Relaxed structures from a DFT study of interstitial Cu at the Σ5 (001) twist grain boundary in diamond-cubic Si

They can include metastable forms and reference structures, such as a clean host or a free molecule. Learned potentials proposed many of the starting structures, and made any amorphous part.

A periodic cell (CuSi252, charge +1), relaxed in r2SCAN:
253
Lattice="8.6081 8.6081 0 -8.6081 8.6081 0 1.5371 -4.3035 33.903" pbc="T T T"
Si 1.141 3.511 0.179
Si 1.141 12.12 0.179
Si -6.319 10.157 0.419
Si 2.289 10.157 0.419
Si -2.649 10.708 0.688
Si 5.959 10.708 0.689
Si -1.782 5.954 0.911
Si -1.782 14.562 0.911
Si -3.616 7.389 1.307
Si 4.992 7.389 1.307
Si -7.921 8.692 1.305
Si 0.687 8.692 1.304
Si -5.449 5.953 1.698
Si 3.159 5.953 1.697
Si -4.582 10.705 1.921
Si 4.026 10.706 1.922
Si -0.911 1.554 2.189
Si -0.911 10.163 2.189
Si 0.241 3.514 2.429
Si 0.241 12.123 2.429
Si -6.941 7.287 2.924
Si 1.667 7.287 2.923
Si -1.318 5.187 3.046
Si -1.318 13.796 3.047
Si 3.608 4.063 3.057
Si -3.725 8.904 3.139
Si 4.882 8.905 3.14
Si 3.608 12.671 3.058
Si 1.776 3.25 4.252
Si -1.873 9.745 4.282
Si 6.735 9.744 4.282
Si 1.775 11.859 4.253
Si -3.235 4.718 4.36
Si 5.373 4.718 4.359
Si 0.056 6.454 4.38
Si 0.056 15.062 4.381
Si -5.381 8.112 4.459
Si 3.225 8.112 4.459
Si -6.128 9.991 5.635
Si 2.478 9.991 5.636
Si -2.543 2.94 5.689
Si -4.28 6.418 5.688
Si 4.327 6.417 5.686
Si -0.86 8.172 5.68
Si 7.748 8.173 5.681
Si -2.544 11.549 5.689
Si 0.892 4.774 5.776
Si 0.891 13.382 5.778
Si -2.591 7.33 7.038
Si 6.016 7.328 7.037
Si -4.336 10.761 7.015
Si 4.273 10.76 7.014
Si 0.832 0.485 7.057
Si -0.85 3.84 7.069
Si -5.97 5.579 7.093
Si 2.637 5.579 7.092
Si 0.83 9.092 7.059
Si -0.851 12.447 7.072
Si 3.447 3.853 8.431
Si -1.737 5.595 8.38
Si 6.869 5.595 8.38
Si -6.848 7.345 8.384
Si 1.76 7.343 8.384
Si -3.464 9.042 8.395
Si 5.143 9.039 8.394
Si 3.449 12.46 8.429
Si -0.016 2.154 8.481
Si -0.02 10.76 8.485
Si 0.014 6.462 9.705
Si 0.014 15.067 9.702
Si -1.764 1.272 9.799
Si 1.733 3.018 9.809
Si -3.453 4.758 9.757
Si 5.153 4.759 9.759
Si -5.147 8.179 9.793
Si 3.458 8.18 9.795
Si -1.768 9.879 9.809
Si 1.736 11.622 9.806
Si -2.645 3.032 11.096
Si 0.846 4.774 11.118
Si -0.837 8.128 11.13
Si 7.775 8.132 11.121
Si -2.645 11.647 11.104
Si 0.852 13.381 11.111
Si 2.589 1.284 11.151
Si -4.28 6.457 11.172
Si 4.328 6.457 11.175
Si 2.587 9.89 11.153
Si -0.899 3.845 12.409
Si -0.885 12.445 12.407
Si 0.863 0.427 12.503
Si 4.28 2.178 12.511
Si -6.069 5.667 12.5
Si 2.532 5.679 12.507
Si -2.485 7.226 12.547
Si 6.121 7.247 12.541
Si 0.851 9.051 12.506
Si 4.274 10.803 12.504
Si -3.231 9.095 13.737
Si 5.374 9.111 13.738
Si -0.076 2.141 13.784
Si 3.235 3.898 13.828
Si -0.06 10.768 13.813
Si 3.228 12.499 13.832
Si -1.794 5.36 13.934
Si 6.895 5.407 13.916
Si -6.742 7.466 13.913
Si 1.857 7.482 13.913
Si -3.618 4.544 15.137
Si 5.084 4.541 15.085
Si -4.886 8.297 15.052
Si 3.707 8.323 15.056
Si 1.258 3.415 15.16
Si 1.319 12.025 15.151
Si -1.669 1.323 15.277
Si -1.672 9.927 15.264
Si -0.285 5.106 15.776
Si -0.23 13.702 15.776
Si 0.914 -1.55 16.014
Si 0.872 7.069 15.998
Cu 3.068 4.555 16.348
Si -4.033 6.504 16.281
Si 4.592 6.531 16.265
Si 5.448 2.649 16.505
Si -3.158 2.663 16.5
Si -0.696 -0.091 16.894
Si 3.615 1.195 16.887
Si -0.711 8.538 16.902
Si 3.616 9.839 16.888
Si 1.763 2.603 17.291
Si 1.777 11.266 17.292
Si -5.963 6.507 17.517
Si 2.592 6.567 17.537
Si 6.318 7.043 17.799
Si -2.305 7.066 17.787
Si -1.162 5.101 18.025
Si 7.471 5.084 18.022
Si 0.266 1.295 18.547
Si 0.291 9.927 18.52
Si -2.711 3.423 18.644
Si 5.912 3.416 18.643
Si 2.219 4.537 18.69
Si -5.107 8.306 18.736
Si 3.541 8.336 18.735
Si 2.224 13.151 18.655
Si 0.369 5.369 19.844
Si 0.392 13.964 19.85
Si -3.26 7.472 19.886
Si 5.363 7.463 19.893
Si -1.337 2.161 19.985
Si -4.625 3.888 19.963
Si 4 3.88 19.97
Si 1.858 9.097 20.048
Si -1.319 10.759 19.979
Si 1.857 0.495 20.064
Si 1.098 -1.384 21.23
Si 1.103 7.226 21.228
Si 2.947 2.187 21.308
Si -3.93 5.664 21.289
Si 4.679 5.662 21.297
Si -2.251 9.051 21.279
Si 6.357 9.053 21.286
Si 2.948 10.792 21.297
Si -0.482 3.832 21.38
Si -0.483 12.438 21.377
Si -0.551 -0.475 22.64
Si -5.723 6.452 22.615
Si 2.884 6.451 22.617
Si -0.553 8.132 22.635
Si 4.64 1.283 22.663
Si 1.26 3.031 22.714
Si -2.233 4.759 22.661
Si 6.379 4.755 22.664
Si 4.634 9.891 22.662
Si 1.26 11.633 22.708
Si 0.354 1.263 23.992
Si -3.113 3.023 24.008
Si 5.495 3.023 24.011
Si -6.523 4.753 24.047
Si -1.392 6.455 24.038
Si 7.216 6.455 24.04
Si -4.859 8.169 23.999
Si 3.748 8.169 24
Si 0.355 9.869 23.989
Si 2.085 4.756 24.053
Si -1.375 2.148 25.35
Si -1.374 10.754 25.349
Si 2.052 0.428 25.39
Si -4.811 3.874 25.408
Si 3.798 3.874 25.411
Si 0.339 5.603 25.379
Si 8.95 5.601 25.377
Si -3.132 7.309 25.36
Si 5.475 7.309 25.361
Si 2.051 9.035 25.39
Si 1.194 -1.302 26.735
Si -2.264 0.427 26.706
Si -0.518 3.874 26.726
Si 8.091 3.873 26.725
Si 1.193 7.307 26.738
Si -2.264 9.035 26.706
Si 2.908 2.154 26.766
Si -3.941 5.6 26.753
Si 4.667 5.601 26.755
Si 2.909 10.762 26.765
Si -0.551 -0.456 28.064
Si 4.647 1.278 28.106
Si 1.18 3.04 28.124
Si -2.216 4.74 28.116
Si 6.393 4.74 28.116
Si -5.681 6.455 28.075
Si 2.927 6.455 28.076
Si -0.552 8.153 28.065
Si 4.647 9.886 28.106
Si 1.18 11.648 28.124
Si 0.273 1.273 29.4
Si 0.273 9.881 29.401
Si 3.766 -0.456 29.453
Si -3.105 3.018 29.454
Si 5.504 3.018 29.454
Si -6.52 4.777 29.477
Si 2.087 4.777 29.477
Si -1.352 6.456 29.5
Si 7.257 6.456 29.5
Si 3.766 8.153 29.454
Si 2.015 0.472 30.734
Si 2.015 9.08 30.734
Si -1.414 2.114 30.81
Si 7.195 2.114 30.811
Si -4.824 3.858 30.835
Si 3.784 3.858 30.835
Si -3.146 7.244 30.825
Si 5.462 7.244 30.825
Si 0.436 -2.924 30.884
Si 0.435 5.684 30.885
Si -2.453 0.415 32.148
Si 2.856 2.147 32.133
Si -0.319 3.805 32.052
Si 8.289 3.806 32.052
Si -2.453 9.024 32.148
Si 2.856 10.755 32.133
Si -3.817 5.437 32.23
Si 4.792 5.437 32.23
Si 1.141 -1.054 32.262
Si 1.141 7.554 32.262
Si -1.968 4.6 33.377
Si 6.64 4.6 33.378
Si -0.692 -0.239 33.455
Si 4.236 0.881 33.463
Si -0.692 8.369 33.455
Si 4.236 9.489 33.463
Si 1.245 2.985 33.587
Si 1.245 11.593 33.587

A periodic cell (CuSi252, charge +1), relaxed in r2SCAN:
253
Lattice="8.6081 8.6081 0 -8.6081 8.6081 0 1.5371 -4.3035 33.903" pbc="T T T"
Si 1.151 3.536 0.163
Si 1.15 12.142 0.162
Si -6.309 10.182 0.402
Si 2.296 10.179 0.4
Si -2.64 10.731 0.671
Si 5.965 10.731 0.667
Si -1.775 5.977 0.894
Si -1.773 14.586 0.892
Si -3.607 7.413 1.291
Si 5.001 7.411 1.287
Si -7.914 8.72 1.283
Si 0.693 8.716 1.287
Si -5.442 5.979 1.68
Si 3.167 5.979 1.677
Si -4.574 10.732 1.903
Si 4.031 10.733 1.897
Si -0.905 1.581 2.166
Si -0.904 10.186 2.171
Si 0.246 3.542 2.409
Si 0.248 12.147 2.409
Si -6.933 7.319 2.9
Si 1.673 7.312 2.902
Si 3.615 4.092 3.035
Si -1.313 5.213 3.029
Si 3.614 12.697 3.036
Si -1.309 13.822 3.026
Si -3.718 8.931 3.122
Si 4.883 8.932 3.113
Si 1.78 3.283 4.228
Si 1.782 11.886 4.229
Si -3.232 4.748 4.339
Si 5.379 4.752 4.334
Si -1.869 9.774 4.263
Si 6.728 9.779 4.251
Si 0.06 6.483 4.36
Si -5.378 8.145 4.44
Si 3.23 8.14 4.436
Si 0.063 15.098 4.353
Si 7.736 8.209 5.642
Si -6.131 10.027 5.608
Si 2.486 10.018 5.61
Si -2.542 2.971 5.666
Si -4.277 6.449 5.665
Si 4.331 6.448 5.665
Si -0.853 8.203 5.659
Si -2.542 11.584 5.661
Si 0.901 13.418 5.743
Si 0.896 4.804 5.754
Si 0.807 0.53 7.01
Si -0.851 3.875 7.045
Si -2.589 7.365 7.012
Si 6.018 7.364 7.013
Si 0.839 9.125 7.033
Si -4.338 10.804 6.984
Si 4.274 10.791 6.991
Si -0.844 12.492 7.027
Si -5.967 5.61 7.069
Si 2.64 5.611 7.07
Si 6.869 5.625 8.348
Si -6.888 7.387 8.315
Si 3.447 3.89 8.415
Si -1.733 5.63 8.355
Si 1.767 7.374 8.362
Si -3.467 9.086 8.353
Si 5.146 9.074 8.375
Si -0.007 10.813 8.431
Si 3.459 12.49 8.41
Si -0.021 2.192 8.459
Si -3.449 4.804 9.737
Si 5.161 4.797 9.736
Si 0.01 6.509 9.68
Si -5.206 8.241 9.694
Si -1.754 9.944 9.738
Si 0.01 15.091 9.671
Si -1.762 1.307 9.784
Si 1.722 3.062 9.793
Si 3.464 8.209 9.775
Si 1.735 11.66 9.78
Si 2.596 1.325 11.116
Si -2.635 3.072 11.096
Si 0.875 4.844 11.105
Si -4.338 6.55 11.06
Si 7.773 8.148 11.098
Si -0.849 8.206 11.054
Si 2.576 9.917 11.122
Si -2.63 11.679 11.064
Si 0.845 13.41 11.097
Si 4.35 6.498 11.161
Si -0.821 3.83 12.394
Si -2.567 7.362 12.37
Si -0.89 12.474 12.395
Si 0.907 0.371 12.458
Si 4.293 2.225 12.467
Si -6.05 5.692 12.458
Si 2.571 5.698 12.494
Si 0.842 9.07 12.476
Si 4.268 10.826 12.471
Si 6.144 7.264 12.55
Cu -2.463 5.306 13.23
Si -3.235 9.143 13.69
Si 5.37 9.154 13.709
Si 0.081 2.122 13.753
Si 3.29 3.913 13.802
Si -0.063 10.782 13.789
Si 3.208 12.504 13.793
Si 6.854 5.392 13.93
Si -6.697 7.461 13.909
Si 1.864 7.49 13.872
Si -1.558 3.968 14.713
Si -4.853 8.337 15.043
Si 3.723 8.317 15.04
Si 5.037 4.553 15.128
Si 1.302 12.046 15.134
Si 1.489 3.301 15.189
Si -3.759 4.555 15.245
Si -1.665 9.928 15.242
Si -1.69 1.42 15.257
Si -0.232 13.737 15.763
Si 0.854 7.011 15.928
Si 0.922 -1.517 15.996
Si -0.007 4.886 16.095
Si 4.566 6.508 16.261
Si -3.995 6.567 16.295
Si 5.488 2.665 16.497
Si -3.28 2.65 16.598
Si -0.672 -0.027 16.895
Si 3.705 1.177 16.932
Si -0.685 8.513 16.864
Si 3.557 9.759 16.915
Si 1.88 2.58 17.346
Si 1.773 11.274 17.273
Si -5.949 6.532 17.511
Si 2.61 6.479 17.471
Si -2.238 7.029 17.796
Si 6.308 7.096 17.751
Si 7.482 5.142 18.013
Si -1.083 5.087 18.198
Si 0.325 1.31 18.549
Si 0.297 9.916 18.499
Si 5.936 3.449 18.632
Si 2.248 13.159 18.633
Si -2.675 3.415 18.703
Si 2.241 4.529 18.664
Si 3.465 8.256 18.738
Si -5.054 8.287 18.761
Si 0.418 13.977 19.837
Si -3.211 7.446 19.895
Si 5.356 7.479 19.862
Si -1.282 2.145 20.013
Si -4.619 3.891 19.974
Si 4.019 3.896 19.957
Si 0.457 5.345 19.956
Si -1.304 10.768 19.957
Si 1.898 0.486 20.074
Si 1.846 9.104 20.059
Si 1.128 -1.387 21.235
Si 2.976 2.196 21.303
Si -3.898 5.656 21.303
Si 4.709 5.672 21.283
Si 1.13 7.241 21.272
Si 6.372 9.04 21.28
Si -2.223 9.057 21.271
Si 2.961 10.789 21.298
Si -0.445 3.806 21.436
Si -0.455 12.44 21.361
Si -0.532 -0.482 22.636
Si -5.695 6.452 22.62
Si 2.925 6.461 22.626
Si 4.665 1.285 22.655
Si 1.301 3.011 22.743
Si -2.209 4.75 22.679
Si 6.404 4.758 22.65
Si -0.539 8.144 22.651
Si 4.657 9.893 22.658
Si 1.278 11.641 22.706
Si 0.376 1.249 24.001
Si -3.096 3.019 24.015
Si 5.518 3.029 24.001
Si -6.501 4.756 24.048
Si -1.376 6.461 24.044
Si 7.238 6.452 24.036
Si -4.836 8.175 23.996
Si 3.778 8.177 24.006
Si 0.373 9.881 23.994
Si 2.114 4.762 24.055
Si -1.353 2.149 25.349
Si -1.355 10.766 25.348
Si 2.075 0.424 25.393
Si -4.792 3.877 25.41
Si 3.825 3.881 25.408
Si 0.363 5.611 25.375
Si 8.971 5.605 25.375
Si -3.115 7.316 25.362
Si 5.503 7.315 25.361
Si 2.072 9.045 25.387
Si 1.214 -1.3 26.737
Si -2.242 0.433 26.706
Si -0.499 3.882 26.718
Si 8.108 3.883 26.723
Si -3.925 5.607 26.75
Si 1.212 7.317 26.732
Si -2.247 9.045 26.701
Si 2.927 2.161 26.759
Si 4.688 5.609 26.751
Si 2.925 10.769 26.765
Si -0.53 -0.446 28.061
Si 4.665 1.289 28.1
Si 1.198 3.051 28.115
Si -2.197 4.751 28.108
Si 6.412 4.753 28.113
Si -5.662 6.461 28.073
Si 2.945 6.466 28.068
Si -0.534 8.164 28.057
Si 4.666 9.896 28.1
Si 1.197 11.658 28.12
Si 3.781 -0.443 29.445
Si 0.29 1.286 29.392
Si -3.089 3.031 29.444
Si 5.518 3.031 29.445
Si 3.781 8.165 29.445
Si 0.287 9.893 29.393
Si -6.505 4.787 29.472
Si 2.102 4.79 29.466
Si -1.336 6.469 29.49
Si 7.273 6.47 29.495
Si 2.031 0.488 30.723
Si 2.03 9.095 30.723
Si -1.399 2.129 30.799
Si 7.208 2.129 30.8
Si -4.807 3.872 30.825
Si 3.798 3.874 30.822
Si -3.131 7.259 30.813
Si 5.477 7.26 30.814
Si 0.451 -2.908 30.876
Si 0.45 5.7 30.873
Si -0.308 3.824 32.039
Si 8.3 3.823 32.038
Si -2.443 0.434 32.134
Si 2.867 2.166 32.119
Si -2.442 9.041 32.135
Si 2.868 10.773 32.12
Si 1.153 -1.035 32.249
Si -3.805 5.455 32.217
Si 4.801 5.455 32.215
Si 1.152 7.572 32.248
Si -0.681 -0.216 33.438
Si 4.247 0.902 33.447
Si -1.957 4.621 33.362
Si 6.65 4.62 33.359
Si -0.681 8.391 33.439
Si 4.247 9.509 33.449
Si 1.256 3.005 33.573
Si 1.257 11.614 33.571

A periodic cell (CuSi252, charge +1), relaxed in r2SCAN:
253
Lattice="8.6081 8.6081 0 -8.6081 8.6081 0 1.5371 -4.3035 33.903" pbc="T T T"
Si 1.143 3.427 0.167
Si 1.143 12.038 0.172
Si -6.318 10.074 0.411
Si 2.29 10.075 0.411
Si -2.648 10.624 0.675
Si 5.961 10.624 0.679
Si -1.781 5.871 0.897
Si -1.78 14.48 0.902
Si -3.613 7.304 1.294
Si 4.995 7.306 1.296
Si -7.918 8.608 1.294
Si 0.689 8.611 1.292
Si -5.444 5.869 1.687
Si 3.162 5.872 1.684
Si -4.579 10.623 1.908
Si 4.029 10.62 1.911
Si -0.907 1.47 2.174
Si -0.908 10.082 2.173
Si 0.245 3.43 2.412
Si 0.245 12.041 2.418
Si -6.936 7.203 2.909
Si 1.672 7.207 2.906
Si 3.615 3.982 3.039
Si -1.313 5.102 3.028
Si 3.614 12.587 3.042
Si -1.313 13.714 3.035
Si -3.719 8.822 3.121
Si 4.889 8.82 3.127
Si 1.784 3.166 4.228
Si 1.782 11.776 4.236
Si -3.226 4.631 4.338
Si 5.378 4.636 4.342
Si -1.87 9.664 4.261
Si 6.744 9.659 4.265
Si 0.061 6.372 4.356
Si -5.372 8.025 4.439
Si 3.231 8.028 4.443
Si 0.064 14.978 4.367
Si -6.115 9.907 5.606
Si 2.488 9.91 5.614
Si -2.529 2.858 5.666
Si 0.903 4.694 5.745
Si -4.268 6.33 5.662
Si 4.334 6.334 5.669
Si -0.855 8.091 5.651
Si 7.76 8.09 5.663
Si -2.536 11.468 5.668
Si 0.902 13.299 5.761
Si 0.853 0.401 7.028
Si -0.83 3.76 7.038
Si -2.579 7.242 7.007
Si 6.025 7.246 7.014
Si 0.835 9.008 7.023
Si -4.328 10.678 6.987
Si 4.287 10.679 6.985
Si -0.842 12.364 7.047
Si -5.954 5.495 7.071
Si 2.642 5.492 7.069
Si -1.709 5.516 8.348
Si 1.761 7.263 8.349
Si 0.015 2.077 8.441
Si 3.453 3.766 8.405
Si 6.879 5.512 8.354
Si -6.828 7.264 8.359
Si -3.457 8.952 8.356
Si 5.155 8.961 8.364
Si -0.009 10.671 8.45
Si 3.473 12.378 8.402
Si -1.731 1.197 9.74
Si -3.418 4.676 9.72
Si 5.158 4.674 9.725
Si 0.032 6.38 9.69
Si 3.455 8.103 9.748
Si 0.03 14.986 9.668
Si 1.748 2.93 9.798
Si -5.13 8.102 9.772
Si -1.759 9.78 9.76
Si 1.753 11.528 9.761
Si -2.583 2.952 11.041
Si -2.656 11.532 11.042
Si 2.602 1.194 11.148
Si 0.874 4.696 11.105
Si -4.23 6.382 11.131
Si 4.315 6.385 11.118
Si -0.826 8.053 11.108
Si 7.791 8.066 11.069
Si 2.599 9.807 11.121
Si 0.863 13.28 11.055
Si -0.898 12.339 12.313
Si -0.864 3.759 12.393
Si -6.014 5.532 12.413
Si 6.113 7.183 12.443
Si 4.346 10.693 12.416
Si 0.857 0.342 12.49
Si 2.562 5.601 12.494
Si -2.461 7.156 12.547
Si 0.855 8.987 12.486
Si -4.319 10.725 12.499
Si -3.232 9.027 13.737
Si 5.389 9.019 13.699
Si 3.342 12.372 13.73
Si -0.005 2.093 13.797
Si 3.32 3.855 13.843
Si 6.894 5.355 13.75
Si -6.743 7.31 13.838
Si -0.071 10.714 13.783
Si -1.748 5.282 13.925
Si 1.854 7.41 13.888
Si 3.686 8.3 15.016
Si 1.436 11.953 15.023
Si 0.267 13.967 15.02
Si 1.368 3.367 15.146
Si -3.59 4.479 15.11
Si 5.138 4.541 15.118
Si -4.895 8.213 15.068
Si -1.673 1.3 15.218
Si -1.669 9.885 15.279
Si -0.232 5.016 15.76
Si 0.897 6.99 15.991
Si 1.114 -1.271 16.084
Si 4.522 6.476 16.202
Si -4.012 6.428 16.282
Si -3.176 2.594 16.484
Si 5.495 2.667 16.529
Si -0.69 -0.021 16.886
Si 3.647 1.185 16.891
Cu 7.907 6.117 16.882
Si -0.69 8.465 16.888
Si 3.578 9.793 16.88
Si 1.73 11.272 17.247
Si 1.793 2.592 17.291
Si 2.628 6.424 17.492
Si -5.906 6.471 17.573
Si 6.107 7.348 17.693
Si -2.281 6.994 17.785
Si -1.157 5.017 18.015
Si 0.288 9.881 18.498
Si 0.293 1.296 18.558
Si -2.755 3.368 18.631
Si 2.205 4.475 18.665
Si 3.512 8.212 18.701
Si 2.086 13.145 18.657
Si 5.788 3.348 18.755
Si 6.953 5.364 18.757
Si -5.069 8.299 18.754
Si 0.362 5.279 19.847
Si -4.709 3.849 19.937
Si 5.355 7.307 19.939
Si -3.242 7.41 19.887
Si -1.377 2.091 19.974
Si 3.877 3.758 20.049
Si 1.856 9.026 20.04
Si -1.31 10.715 19.99
Si 0.328 13.961 20.023
Si 1.842 0.41 20.076
Si 1.077 7.154 21.22
Si 1.113 -1.426 21.323
Si -3.949 5.598 21.279
Si -2.249 8.995 21.285
Si 6.357 8.955 21.281
Si 2.937 10.72 21.291
Si 2.879 2.079 21.373
Si -0.511 3.751 21.383
Si 4.625 5.527 21.362
Si -0.477 12.333 21.463
Si 2.839 6.377 22.642
Si -0.563 8.061 22.644
Si 4.624 9.804 22.649
Si -0.571 -0.536 22.682
Si 4.628 1.202 22.677
Si -2.259 4.68 22.657
Si 6.36 4.656 22.708
Si -5.705 6.381 22.654
Si 1.203 2.948 22.752
Si 1.276 11.529 22.752
Si 0.321 1.191 24.039
Si -3.127 2.938 24.005
Si 5.475 2.928 24.042
Si -1.41 6.376 24.037
Si -4.853 8.094 24.03
Si 3.732 8.092 24.005
Si 0.349 9.775 24.018
Si -6.522 4.672 24.067
Si 2.052 4.674 24.072
Si 7.2 6.373 24.059
Si 2.042 0.349 25.405
Si -1.406 2.073 25.377
Si -4.814 3.788 25.42
Si 3.774 3.792 25.423
Si 0.313 5.523 25.392
Si 8.942 5.519 25.387
Si -3.132 7.229 25.381
Si 5.457 7.23 25.37
Si 2.045 8.948 25.412
Si -1.382 10.668 25.368
Si 1.186 -1.385 26.744
Si -2.284 0.343 26.72
Si -0.537 3.796 26.742
Si 8.084 3.791 26.733
Si 1.183 7.219 26.75
Si -2.266 8.95 26.725
Si 2.895 2.072 26.781
Si -3.944 5.515 26.763
Si 4.653 5.518 26.76
Si 2.901 10.679 26.777
Si -0.562 -0.538 28.066
Si 4.64 1.197 28.113
Si 1.166 2.959 28.132
Si -2.226 4.66 28.133
Si 6.383 4.659 28.117
Si -5.686 6.371 28.078
Si 2.917 6.368 28.084
Si -0.555 8.07 28.079
Si 4.635 9.802 28.12
Si 1.173 11.567 28.13
Si 0.264 1.188 29.402
Si 0.27 9.8 29.407
Si 3.761 -0.539 29.455
Si -3.112 2.934 29.462
Si 5.499 2.937 29.455
Si -6.525 4.695 29.479
Si 2.08 4.692 29.482
Si -1.356 6.375 29.51
Si 7.25 6.373 29.5
Si 3.756 8.066 29.459
Si 2.009 0.389 30.73
Si 2.01 8.997 30.737
Si -1.419 2.03 30.812
Si 7.191 2.034 30.81
Si -4.83 3.776 30.836
Si 3.78 3.775 30.834
Si -3.151 7.164 30.827
Si 5.457 7.16 30.823
Si 0.432 5.602 30.888
Si 9.039 5.603 30.881
Si -0.319 3.72 32.047
Si 8.29 3.723 32.047
Si -2.456 0.33 32.144
Si 2.854 2.062 32.127
Si -2.455 8.943 32.145
Si 2.855 10.672 32.131
Si -3.817 5.354 32.225
Si 4.791 5.353 32.225
Si 1.139 -1.138 32.256
Si 1.139 7.471 32.262
Si -0.693 -0.323 33.447
Si -1.968 4.516 33.368
Si 6.64 4.517 33.37
Si -0.694 8.289 33.449
Si 4.234 0.798 33.455
Si 4.236 9.406 33.456
Si 1.247 2.902 33.579
Si 1.246 11.51 33.581
